Relaxed surfaces of GeAl2S2 (P-3m1)

Miller indices refer to the conventional cell with roughly a = 3.7 Å, c = 18.6 Å. A slab's termination, or an adsorbate's site, needn't be the most stable one. Unless it was free, the lattice is the bulk crystal's, which may come from another functional.

A (0001) slab (4 Al, 2 Ge and 4 S atoms), relaxed in r2SCAN+D4 with the first 3 atoms held:
10
Lattice="3.6746 0 0 -1.8373 3.1823 0 0 0 29.5592" pbc="T T F"
Al 0 2.122 13.81
S 1.837 1.061 14.781
S 0 2.122 18.049
S 0 2.122 6.953
Al 1.837 1.061 7.931
Ge 1.837 1.061 10.369
Ge 0 2.122 11.371
Al 0 0 19.042
Al 0 0 21.612
S 1.837 1.061 22.604
